Relaxed structures: P42/nmc HgI2(001) on Cmce LaOS(201)

8 cells of HgI2(001) on 3 of LaOS(201), with [1-10] along [1-3-2]; the film is strained by +1.0% and +0.7% in the plane and −1.0% along its normal. The learned potential PET-MAD placed the film on the substrate, for up to three pairs of terminations. DFT then relaxed up to 6 Å on each side of the interface, with the rest of the substrate held and the rest of the film rigid, and the same atoms of each slab alone.

The interface (32 Hg, 64 I, 54 La, 54 O and 54 S atoms), relaxed in r2SCAN+rVV10:
258
Lattice="-8.8912 -8.8638 0 8.8912 -8.8638 0 0 0 57.6" pbc="T T F"
O -4.152 -12.848 6.849
O 1.775 -12.848 6.849
S -4.224 -8.021 6.753
S 1.704 -8.021 6.753
S 7.631 -8.021 6.753
O -1.188 -3.984 6.849
La 0.291 -14.381 7.25
La -2.672 -5.517 7.25
La 3.255 -5.517 7.25
S 0.141 -17.184 8.277
S -2.823 -8.32 8.277
S 3.104 -8.32 8.277
La -3.052 -12.347 8.635
La 2.875 -12.347 8.635
La -0.089 -3.483 8.635
O -1.362 -14.104 8.873
O -4.326 -5.24 8.873
O 1.602 -5.24 8.873
O 1.632 -14.265 9.137
O -1.331 -5.401 9.137
O 4.596 -5.401 9.137
La -5.697 -7.271 9.303
La 0.231 -7.271 9.303
La 6.158 -7.271 9.303
S -5.142 -10.238 9.514
S 0.786 -10.238 9.514
S 6.713 -10.238 9.514
S -0.757 -11.206 10.588
S 5.17 -11.206 10.588
S 2.207 -2.343 10.588
La 0.094 -14.323 10.914
La -2.87 -5.459 10.914
La 3.058 -5.459 10.914
O -7.312 -7.394 11.145
O -1.385 -7.394 11.145
O 4.543 -7.394 11.145
O -1.403 -16.116 11.233
O -4.366 -7.252 11.233
O 1.561 -7.252 11.233
La -2.956 -9.188 11.5
La 2.972 -9.188 11.5
La 0.008 -0.324 11.5
S -3.7 -12.207 11.717
S 2.227 -12.207 11.717
S -0.737 -3.344 11.717
S -2.224 -13.236 12.826
S 3.703 -13.236 12.826
S 0.739 -4.372 12.826
La -5.928 -7.434 13.061
La 0 -7.434 13.061
La 5.927 -7.434 13.061
O -7.442 -9.298 13.377
O -4.478 -9.298 13.377
O -1.514 -9.298 13.377
O 1.45 -9.298 13.377
O 4.413 -9.298 13.377
O 7.377 -9.298 13.377
La -5.927 -11.162 13.693
La 0 -11.162 13.693
La 5.928 -11.162 13.693
S 0.739 -14.224 13.927
S -2.224 -5.361 13.927
S 3.703 -5.361 13.927
S -0.739 -15.214 15.029
S -3.703 -6.35 15.029
S 2.224 -6.35 15.029
La -2.964 -9.413 15.264
La 2.964 -9.413 15.264
La 0 -0.549 15.264
O -4.413 -11.277 15.58
O -1.45 -11.277 15.58
O 1.514 -11.277 15.58
O 4.478 -11.277 15.58
O -1.45 -2.413 15.58
O 1.514 -2.413 15.58
La -2.964 -13.141 15.896
La 2.964 -13.141 15.896
La 0 -4.277 15.896
S -6.667 -7.339 16.131
S -0.739 -7.339 16.131
S 5.188 -7.339 16.131
S -5.188 -8.329 17.233
S 0.739 -8.329 17.233
S 6.667 -8.329 17.233
La -5.928 -11.392 17.467
La 0 -11.392 17.467
La 5.928 -11.392 17.467
O -4.478 -13.255 17.783
O -1.514 -13.255 17.783
O 1.45 -13.255 17.783
O 4.413 -13.255 17.783
O -1.514 -4.392 17.783
O 1.449 -4.392 17.783
La 0 -15.119 18.099
La -2.964 -6.256 18.099
La 2.964 -6.256 18.099
S -8.152 -9.318 18.334
S -2.224 -9.318 18.334
S 3.703 -9.318 18.334
S -3.703 -10.308 19.436
S 2.224 -10.308 19.436
S -0.739 -1.444 19.436
La -2.964 -13.37 19.67
La 2.964 -13.37 19.67
La 0 -4.506 19.67
O -1.449 -15.234 19.986
O 1.514 -15.234 19.986
O -4.413 -6.37 19.986
O -1.45 -6.37 19.986
O 1.514 -6.37 19.986
O 4.478 -6.37 19.986
La -5.928 -8.234 20.303
La 0 -8.234 20.303
La 5.928 -8.234 20.303
S -0.739 -11.297 20.537
S 5.188 -11.297 20.537
S 2.224 -2.433 20.537
S -5.208 -12.3 21.662
S 0.711 -12.303 21.672
S -2.242 -3.439 21.658
La 0.027 -15.353 21.886
La -2.926 -6.494 21.882
La 3 -6.496 21.883
O -7.443 -8.367 22.132
O -1.513 -8.38 22.116
O 4.409 -8.371 22.115
O -4.507 -8.338 22.24
O 1.428 -8.344 22.239
O 7.348 -8.346 22.229
La -3.035 -10.208 22.513
La 2.903 -10.218 22.52
La -0.078 -1.342 22.522
S -2.241 -13.328 22.804
S 3.713 -13.339 22.804
S 0.738 -4.464 22.793
S 2.161 -14.262 23.895
S -0.786 -5.422 23.891
S 5.11 -5.402 23.905
La -6.017 -8.397 24.066
La -0.066 -8.431 24.064
La 5.841 -8.401 24.072
O 4.472 -10.293 24.246
O -7.422 -10.254 24.287
O -1.488 -10.283 24.27
O -4.526 -10.454 24.561
O 1.43 -10.476 24.573
O -1.51 -1.584 24.576
La -0.177 -12.236 24.733
La -3.102 -3.367 24.722
La 2.784 -3.354 24.708
S -0.241 -15.989 25.034
S -3.101 -7.285 25.034
S 2.857 -7.296 25.081
La 3.166 -10.274 26.218
La -2.827 -10.235 26.207
La 0.156 -1.372 26.244
S 1.198 -16.44 26.496
O -1.473 -11.905 26.467
O 4.552 -11.909 26.466
S -1.643 -7.62 26.505
O 1.525 -3.051 26.473
S 4.312 -7.65 26.567
I -2.036 -13.977 28.594
I 2.161 -5.13 28.612
I 2.36 -13.96 28.708
I 6.566 -9.629 28.737
I -6.22 -9.664 28.827
I -2.189 -5.145 28.75
I 1.901 -9.619 29.285
I -2.122 -9.647 29.456
Hg 6.828 -7.205 30.369
Hg -6.47 -7.322 30.454
Hg 2.538 -7.026 30.545
Hg 2.398 -3.107 30.551
Hg -2.143 -3.047 30.552
Hg 2.442 -12.09 30.742
Hg -1.963 -12.191 30.752
Hg -1.959 -7.07 30.779
I 0.15 -16.35 32.13
I 4.684 -7.49 32.247
I 0.143 -2.842 32.227
I -4.336 -12.055 32.346
I -4.342 -7.213 32.321
I 4.636 -11.72 32.427
I 0.27 -7.212 32.404
I 0.191 -12.03 32.51
I -2.062 -14.048 35.022
I 2.383 -14.048 35.022
I -6.508 -9.616 35.022
I -2.062 -9.616 35.022
I 2.383 -9.616 35.022
I 6.829 -9.616 35.022
I -2.062 -5.184 35.022
I 2.383 -5.184 35.022
Hg 0.167 -14.053 36.77
Hg -4.278 -9.621 36.77
Hg 0.167 -9.621 36.77
Hg 4.613 -9.621 36.77
Hg -4.278 -5.189 36.77
Hg 0.167 -5.189 36.77
Hg 4.613 -5.189 36.77
Hg 0.167 -0.757 36.77
I 0.142 -16.267 38.525
I -4.303 -11.835 38.525
I 0.142 -11.835 38.525
I 4.588 -11.835 38.525
I -4.303 -7.403 38.525
I 0.142 -7.403 38.525
I 4.588 -7.403 38.525
I 0.142 -2.971 38.525
I -2.058 -14.049 41.244
I 2.388 -14.049 41.244
I -6.503 -9.617 41.244
I -2.058 -9.617 41.244
I 2.388 -9.617 41.244
I 6.833 -9.617 41.244
I -2.058 -5.185 41.244
I 2.388 -5.185 41.244
Hg -2.07 -11.831 42.997
Hg 2.375 -11.831 42.997
Hg -6.516 -7.399 42.997
Hg -2.07 -7.399 42.997
Hg 2.375 -7.399 42.997
Hg 6.821 -7.399 42.997
Hg -2.07 -2.967 42.997
Hg 2.375 -2.967 42.997
I 0.158 -16.269 44.746
I -4.287 -11.838 44.746
I 0.158 -11.838 44.746
I 4.604 -11.838 44.746
I -4.287 -7.406 44.746
I 0.158 -7.406 44.746
I 4.604 -7.406 44.746
I 0.158 -2.974 44.746
I -2.053 -14.047 47.359
I 2.392 -14.047 47.359
I -6.499 -9.616 47.359
I -2.054 -9.616 47.359
I 2.392 -9.616 47.359
I 6.838 -9.616 47.359
I -2.054 -5.184 47.359
I 2.392 -5.184 47.359
Hg 0.174 -14.067 49.1
Hg -4.272 -9.635 49.1
Hg 0.174 -9.635 49.1
Hg 4.619 -9.635 49.1
Hg -4.272 -5.204 49.1
Hg 0.174 -5.204 49.1
Hg 4.619 -5.204 49.1
Hg 0.174 -0.772 49.1
I 0.14 -16.278 50.854
I -4.306 -11.846 50.854
I 0.14 -11.846 50.854
I 4.585 -11.846 50.854
I -4.306 -7.414 50.854
I 0.14 -7.414 50.854
I 4.585 -7.414 50.854
I 0.14 -2.982 50.854

The strained slab of P42/nmc HgI2(001) alone (32 Hg and 64 I atoms), relaxed in r2SCAN+rVV10:
96
Lattice="-8.8912 -8.8638 0 8.8912 -8.8638 0 0 0 35.84" pbc="T T F"
I -2.148 -14.044 6.944
I 2.3 -14.033 6.944
I -6.588 -9.604 6.944
I -2.146 -9.616 6.942
I 2.302 -9.601 6.946
I 6.746 -9.619 6.942
I -2.148 -5.187 6.945
I 2.303 -5.17 6.945
Hg -2.03 -11.833 8.697
Hg 2.416 -11.818 8.696
Hg -6.474 -7.388 8.693
Hg -2.028 -7.407 8.696
Hg 2.42 -7.384 8.694
Hg 6.864 -7.403 8.692
Hg -2.031 -2.975 8.694
Hg 2.416 -2.954 8.695
I 0.165 -16.248 10.44
I -4.282 -11.819 10.444
I 0.166 -11.819 10.444
I 4.611 -11.826 10.444
I -4.281 -7.394 10.441
I 0.168 -7.387 10.44
I 4.613 -7.385 10.44
I 0.163 -2.96 10.441
I -2.067 -14.036 13.066
I 2.379 -14.036 13.066
I -6.512 -9.604 13.066
I -2.067 -9.604 13.066
I 2.379 -9.604 13.066
I 6.824 -9.604 13.066
I -2.067 -5.172 13.066
I 2.379 -5.172 13.066
Hg 0.163 -14.041 14.815
Hg -4.283 -9.609 14.815
Hg 0.163 -9.609 14.815
Hg 4.608 -9.609 14.815
Hg -4.283 -5.177 14.815
Hg 0.163 -5.177 14.815
Hg 4.608 -5.177 14.815
Hg 0.163 -0.745 14.815
I 0.138 -16.256 16.569
I -4.308 -11.824 16.569
I 0.138 -11.824 16.569
I 4.583 -11.824 16.569
I -4.308 -7.392 16.569
I 0.138 -7.392 16.569
I 4.583 -7.392 16.569
I 0.138 -2.96 16.569
I -2.062 -14.037 19.288
I 2.383 -14.037 19.288
I -6.508 -9.605 19.288
I -2.062 -9.605 19.288
I 2.383 -9.605 19.288
I 6.829 -9.605 19.288
I -2.062 -5.173 19.288
I 2.383 -5.173 19.288
Hg -2.075 -11.819 21.042
Hg 2.371 -11.819 21.042
Hg -6.52 -7.387 21.042
Hg -2.075 -7.387 21.042
Hg 2.371 -7.387 21.042
Hg 6.816 -7.387 21.042
Hg -2.075 -2.955 21.042
Hg 2.371 -2.956 21.042
I 0.154 -16.258 22.791
I -4.292 -11.826 22.791
I 0.154 -11.826 22.791
I 4.599 -11.826 22.791
I -4.292 -7.394 22.791
I 0.154 -7.394 22.791
I 4.599 -7.394 22.791
I 0.154 -2.962 22.791
I -2.058 -14.036 25.403
I 2.388 -14.036 25.403
I -6.504 -9.604 25.403
I -2.058 -9.604 25.403
I 2.388 -9.604 25.403
I 6.833 -9.604 25.403
I -2.058 -5.172 25.403
I 2.388 -5.172 25.403
Hg 0.169 -14.056 27.145
Hg -4.276 -9.624 27.145
Hg 0.169 -9.624 27.145
Hg 4.615 -9.624 27.145
Hg -4.277 -5.192 27.145
Hg 0.169 -5.192 27.145
Hg 4.615 -5.192 27.145
Hg 0.169 -0.76 27.145
I 0.135 -16.267 28.898
I -4.311 -11.835 28.898
I 0.135 -11.835 28.898
I 4.581 -11.835 28.898
I -4.311 -7.403 28.898
I 0.135 -7.403 28.898
I 4.581 -7.403 28.898
I 0.135 -2.971 28.898
